Relaxed structures from a DFT study of CH3C(CH)O adsorbed on Si-terminated MnP-type RhSi(011) (axes b < a < c)

They can include metastable forms and reference structures, such as a clean host or a free molecule. Learned potentials proposed many of the starting structures, and made any amorphous part.

A slab (C3H4ORh48Si48), relaxed in rev-vdW-DF2 with the first 48 atoms held:
104
Lattice="13.2151 0 0 -5.5688 11.9845 0 0 0 25" pbc="T T F"
Si 12.645 1.027 6
Si 5.431 1.414 6
Si 7.949 4.023 6
Si 0.735 4.41 6
Si 3.253 7.019 6
Si 9.255 7.406 6
Si -1.443 10.016 6
Si 4.559 10.403 6
Rh 10.353 0.718 6.726
Rh 1.421 2.201 6.726
Rh 5.657 3.714 6.726
Rh 9.94 5.197 6.726
Rh 0.961 6.71 6.726
Rh 5.244 8.194 6.726
Rh -3.735 9.707 6.726
Rh 0.548 11.19 6.726
Rh 3.475 0.243 6.992
Rh 7.711 1.756 6.992
Rh -1.221 3.239 6.992
Rh 3.015 4.752 6.992
Rh 7.298 6.235 6.992
Rh -1.681 7.748 6.992
Rh 2.602 9.231 6.992
Rh 6.838 10.744 6.992
Si 3.701 2.543 7.718
Si 9.702 2.93 7.718
Si -0.995 5.539 7.718
Si 5.006 5.926 7.718
Si 7.524 8.535 7.718
Si 0.31 8.922 7.718
Si 2.828 11.531 7.718
Si -4.386 11.918 7.718
Si 0.161 2.173 8.795
Si 6.162 2.559 8.795
Si 8.68 5.169 8.795
Si 1.466 5.556 8.795
Si 3.984 8.165 8.795
Si -3.23 8.552 8.795
Si -0.712 11.161 8.795
Si 5.289 11.548 8.795
Rh 6.848 0.35 9.521
Rh 11.084 1.863 9.521
Rh 2.152 3.346 9.521
Rh 6.388 4.859 9.521
Rh -2.544 6.343 9.521
Rh 1.692 7.856 9.521
Rh 5.975 9.339 9.521
Rh -3.004 10.852 9.521
Rh 4.225 1.394 9.736
Rh 8.445 2.922 9.736
Rh 3.744 5.914 9.726
Rh 8.05 7.387 9.735
Rh -0.951 8.931 9.688
Rh 3.344 10.38 9.746
Rh 7.568 11.909 9.731
Rh -0.451 4.419 9.781
Si -0.263 6.742 10.411
Si 9.121 0.708 10.486
Si 1.934 1.071 10.48
Si 4.432 3.703 10.479
Si 10.447 4.081 10.5
Si 5.752 7.074 10.482
Si 8.248 9.696 10.475
Si 1.053 10.061 10.51
Si -2.384 9.784 11.649
Si 5.618 0.443 11.675
Si 11.694 0.785 11.669
Si 0.91 3.391 11.656
Si 7.019 3.785 11.671
Si 9.456 6.424 11.708
Si 2.294 6.797 11.653
Si 4.711 9.439 11.675
Rh -1.688 7.569 12.101
Rh 2.999 4.559 12.242
Rh 3.316 0.159 12.268
Rh 7.71 1.573 12.268
Rh -1.407 3.141 12.26
Rh 7.136 6.154 12.262
Rh 2.411 9.118 12.307
Rh 6.826 10.555 12.252
Rh 0.298 5.545 12.399
Rh 0.712 1.14 12.501
Rh 5.014 2.632 12.496
Rh 9.247 4.172 12.523
Rh 4.528 7.144 12.502
Rh 8.833 8.618 12.484
Rh -0.171 10.134 12.524
Rh 4.132 11.616 12.499
Si 2.718 2.324 13.047
Si 5.232 4.938 13.026
Si 6.527 8.328 13.034
Si -4.154 10.914 13.038
Si 9.937 1.941 13.07
Si 1.831 11.309 13.062
Si -1.954 5.352 13.199
Si 0.444 7.887 13.158
C 0.568 6.335 14.375
H 1.569 6.342 14.824
O -1.689 5.731 14.903
C -0.482 6.098 15.281
C -0.336 6.281 16.756
H 0.668 6.624 17.024
H -1.082 7.014 17.103
H -0.554 5.334 17.273

A slab (C3H4ORh48Si48), relaxed in rev-vdW-DF2 with the first 48 atoms held:
104
Lattice="13.2151 0 0 -5.5688 11.9845 0 0 0 25" pbc="T T F"
Si 12.645 1.027 6
Si 5.431 1.414 6
Si 7.949 4.023 6
Si 0.735 4.41 6
Si 3.253 7.019 6
Si 9.255 7.406 6
Si -1.443 10.016 6
Si 4.559 10.403 6
Rh 10.353 0.718 6.726
Rh 1.421 2.201 6.726
Rh 5.657 3.714 6.726
Rh 9.94 5.197 6.726
Rh 0.961 6.71 6.726
Rh 5.244 8.194 6.726
Rh -3.735 9.707 6.726
Rh 0.548 11.19 6.726
Rh 3.475 0.243 6.992
Rh 7.711 1.756 6.992
Rh -1.221 3.239 6.992
Rh 3.015 4.752 6.992
Rh 7.298 6.235 6.992
Rh -1.681 7.748 6.992
Rh 2.602 9.231 6.992
Rh 6.838 10.744 6.992
Si 3.701 2.543 7.718
Si 9.702 2.93 7.718
Si -0.995 5.539 7.718
Si 5.006 5.926 7.718
Si 7.524 8.535 7.718
Si 0.31 8.922 7.718
Si 2.828 11.531 7.718
Si -4.386 11.918 7.718
Si 0.161 2.173 8.795
Si 6.162 2.559 8.795
Si 8.68 5.169 8.795
Si 1.466 5.556 8.795
Si 3.984 8.165 8.795
Si -3.23 8.552 8.795
Si -0.712 11.161 8.795
Si 5.289 11.548 8.795
Rh 6.848 0.35 9.521
Rh 11.084 1.863 9.521
Rh 2.152 3.346 9.521
Rh 6.388 4.859 9.521
Rh -2.544 6.343 9.521
Rh 1.692 7.856 9.521
Rh 5.975 9.339 9.521
Rh -3.004 10.852 9.521
Rh 4.221 1.393 9.732
Rh -0.472 4.388 9.732
Rh 3.745 5.917 9.73
Rh 8.047 7.387 9.734
Rh -0.942 8.92 9.745
Rh 3.347 10.371 9.717
Rh 7.568 11.911 9.727
Rh 8.438 2.921 9.756
Si 9.131 0.718 10.428
Si 1.921 1.085 10.482
Si 4.425 3.708 10.469
Si 10.47 4.069 10.478
Si -0.266 6.7 10.488
Si 5.757 7.067 10.485
Si 8.254 9.698 10.476
Si 1.071 10.063 10.501
Si 5.611 0.422 11.63
Si 7.004 3.803 11.646
Si 11.675 0.814 11.701
Si 0.905 3.458 11.671
Si 9.45 6.459 11.672
Si 2.315 6.789 11.673
Si 4.738 9.411 11.652
Si -2.368 9.782 11.673
Rh 7.659 1.57 12.237
Rh 6.83 10.567 12.238
Rh 3.314 0.169 12.26
Rh -1.394 3.155 12.282
Rh 3.017 4.569 12.26
Rh 7.148 6.159 12.271
Rh -1.675 7.573 12.277
Rh 2.438 9.144 12.292
Rh 4.127 11.583 12.355
Rh 0.71 1.166 12.505
Rh 5.022 2.634 12.473
Rh 9.226 4.145 12.455
Rh 0.319 5.634 12.503
Rh 4.548 7.147 12.511
Rh 8.84 8.636 12.498
Rh -0.137 10.175 12.517
Si 2.712 2.341 13.035
Si 5.244 4.938 13.041
Si 6.543 8.338 13.043
Si -4.155 10.939 13.03
Si -1.992 5.321 13.055
Si 0.55 7.936 13.062
Si 9.892 1.923 13.162
Si 1.891 11.335 13.184
C 7.32 0.987 14.292
H 6.309 1 14.721
O 9.557 1.622 14.873
C 8.334 1.281 15.223
C 8.119 1.221 16.699
H 7.116 0.858 16.949
H 8.266 2.222 17.135
H 8.876 0.562 17.152

A slab (C3H4ORh48Si48), relaxed in rev-vdW-DF2 with the first 48 atoms held:
104
Lattice="13.2151 0 0 -5.5688 11.9845 0 0 0 25" pbc="T T F"
Si 12.645 1.027 6
Si 5.431 1.414 6
Si 7.949 4.023 6
Si 0.735 4.41 6
Si 3.253 7.019 6
Si 9.255 7.406 6
Si -1.443 10.016 6
Si 4.559 10.403 6
Rh 10.353 0.718 6.726
Rh 1.421 2.201 6.726
Rh 5.657 3.714 6.726
Rh 9.94 5.197 6.726
Rh 0.961 6.71 6.726
Rh 5.244 8.194 6.726
Rh -3.735 9.707 6.726
Rh 0.548 11.19 6.726
Rh 3.475 0.243 6.992
Rh 7.711 1.756 6.992
Rh -1.221 3.239 6.992
Rh 3.015 4.752 6.992
Rh 7.298 6.235 6.992
Rh -1.681 7.748 6.992
Rh 2.602 9.231 6.992
Rh 6.838 10.744 6.992
Si 3.701 2.543 7.718
Si 9.702 2.93 7.718
Si -0.995 5.539 7.718
Si 5.006 5.926 7.718
Si 7.524 8.535 7.718
Si 0.31 8.922 7.718
Si 2.828 11.531 7.718
Si -4.386 11.918 7.718
Si 0.161 2.173 8.795
Si 6.162 2.559 8.795
Si 8.68 5.169 8.795
Si 1.466 5.556 8.795
Si 3.984 8.165 8.795
Si -3.23 8.552 8.795
Si -0.712 11.161 8.795
Si 5.289 11.548 8.795
Rh 6.848 0.35 9.521
Rh 11.084 1.863 9.521
Rh 2.152 3.346 9.521
Rh 6.388 4.859 9.521
Rh -2.544 6.343 9.521
Rh 1.692 7.856 9.521
Rh 5.975 9.339 9.521
Rh -3.004 10.852 9.521
Rh 4.24 1.399 9.68
Rh 8.439 2.924 9.735
Rh -0.463 4.394 9.726
Rh 3.744 5.909 9.736
Rh 8.047 7.393 9.736
Rh -0.954 8.916 9.731
Rh 3.355 10.384 9.728
Rh 7.552 11.894 9.714
Si 1.944 1.094 10.396
Si 9.114 0.708 10.481
Si 4.413 3.694 10.512
Si 10.451 4.086 10.469
Si -0.265 6.701 10.477
Si 5.752 7.074 10.491
Si 8.266 9.694 10.527
Si 1.059 10.068 10.47
Si 5.621 0.477 11.644
Si 11.666 0.766 11.643
Si 0.986 3.425 11.739
Si 6.987 3.793 11.682
Si 9.428 6.501 11.683
Si 2.337 6.761 11.674
Si 4.765 9.456 11.675
Si -2.419 9.815 11.72
Rh 3.319 0.177 12.079
Rh -1.378 3.158 12.222
Rh 2.45 9.154 12.245
Rh 0.671 1.136 12.311
Rh 7.711 1.587 12.265
Rh 3.015 4.552 12.286
Rh 7.138 6.167 12.272
Rh -1.674 7.585 12.253
Rh 6.86 10.561 12.269
Rh 4.991 2.615 12.511
Rh 9.236 4.174 12.485
Rh 0.325 5.629 12.493
Rh 4.554 7.166 12.513
Rh -0.154 10.16 12.482
Rh 4.137 11.63 12.507
Rh 8.871 8.692 12.567
Si 9.938 1.964 13.034
Si -1.978 5.343 13.007
Si 0.555 7.941 13.024
Si 1.833 11.332 13.032
Si 5.217 4.925 13.083
Si 6.556 8.352 13.078
Si 2.688 2.163 13.326
Si -4.106 11.086 13.288
O -3.938 11.395 14.944
C 2.374 1.751 15.106
C 1.992 0.543 15.625
H 2.608 2.506 15.865
C 1.922 0.281 17.098
H -2.966 11.44 17.36
H -4.662 11.941 17.373
H 2.191 1.17 17.68

A slab (C3H4ORh48Si48), relaxed in rev-vdW-DF2 with the first 48 atoms held:
104
Lattice="13.2151 0 0 -5.5688 11.9845 0 0 0 25" pbc="T T F"
Si 12.645 1.027 6
Si 5.431 1.414 6
Si 7.949 4.023 6
Si 0.735 4.41 6
Si 3.253 7.019 6
Si 9.255 7.406 6
Si -1.443 10.016 6
Si 4.559 10.403 6
Rh 10.353 0.718 6.726
Rh 1.421 2.201 6.726
Rh 5.657 3.714 6.726
Rh 9.94 5.197 6.726
Rh 0.961 6.71 6.726
Rh 5.244 8.194 6.726
Rh -3.735 9.707 6.726
Rh 0.548 11.19 6.726
Rh 3.475 0.243 6.992
Rh 7.711 1.756 6.992
Rh -1.221 3.239 6.992
Rh 3.015 4.752 6.992
Rh 7.298 6.235 6.992
Rh -1.681 7.748 6.992
Rh 2.602 9.231 6.992
Rh 6.838 10.744 6.992
Si 3.701 2.543 7.718
Si 9.702 2.93 7.718
Si -0.995 5.539 7.718
Si 5.006 5.926 7.718
Si 7.524 8.535 7.718
Si 0.31 8.922 7.718
Si 2.828 11.531 7.718
Si -4.386 11.918 7.718
Si 0.161 2.173 8.795
Si 6.162 2.559 8.795
Si 8.68 5.169 8.795
Si 1.466 5.556 8.795
Si 3.984 8.165 8.795
Si -3.23 8.552 8.795
Si -0.712 11.161 8.795
Si 5.289 11.548 8.795
Rh 6.848 0.35 9.521
Rh 11.084 1.863 9.521
Rh 2.152 3.346 9.521
Rh 6.388 4.859 9.521
Rh -2.544 6.343 9.521
Rh 1.692 7.856 9.521
Rh 5.975 9.339 9.521
Rh -3.004 10.852 9.521
Rh 8.443 2.919 9.738
Rh -0.471 4.392 9.735
Rh 3.744 5.917 9.732
Rh 8.047 7.385 9.73
Rh -0.948 8.914 9.734
Rh 3.342 10.385 9.736
Rh 7.564 11.908 9.722
Rh 4.215 1.391 9.755
Si 9.129 0.707 10.486
Si 1.917 1.081 10.475
Si 4.423 3.716 10.47
Si 10.455 4.073 10.485
Si -0.263 6.702 10.482
Si 5.75 7.079 10.489
Si 8.243 9.712 10.464
Si 1.028 10.074 10.523
Si 5.66 0.486 11.622
Si -2.413 9.781 11.629
Si 11.734 0.788 11.667
Si 0.928 3.456 11.67
Si 7.025 3.801 11.668
Si 9.441 6.429 11.652
Si 2.311 6.801 11.671
Si 4.746 9.46 11.668
Rh -1.681 7.574 12.248
Rh 3.409 0.117 12.335
Rh 7.724 1.589 12.286
Rh -1.359 3.161 12.267
Rh 3.013 4.581 12.265
Rh 7.134 6.162 12.268
Rh 2.42 9.178 12.269
Rh 6.86 10.557 12.264
Rh 8.835 8.595 12.41
Rh 0.757 1.126 12.499
Rh 5.019 2.648 12.471
Rh 9.254 4.16 12.512
Rh 0.325 5.646 12.504
Rh 4.537 7.175 12.509
Rh 4.156 11.632 12.505
Rh -0.187 10.198 12.659
Si 9.963 1.948 13.043
Si 2.711 2.339 13.034
Si 5.241 4.95 13.033
Si -1.971 5.345 13.051
Si 0.527 7.965 13.058
Si 6.552 8.348 13.06
Si 1.866 11.346 13.06
Si -4.131 10.895 13.211
C -1.451 11.476 14.193
H -0.588 11.97 14.652
O -3.563 10.542 14.798
C -2.297 10.871 15.105
C -1.928 10.555 16.517
H -2.049 9.475 16.7
H -0.89 10.839 16.729
H -2.602 11.079 17.213
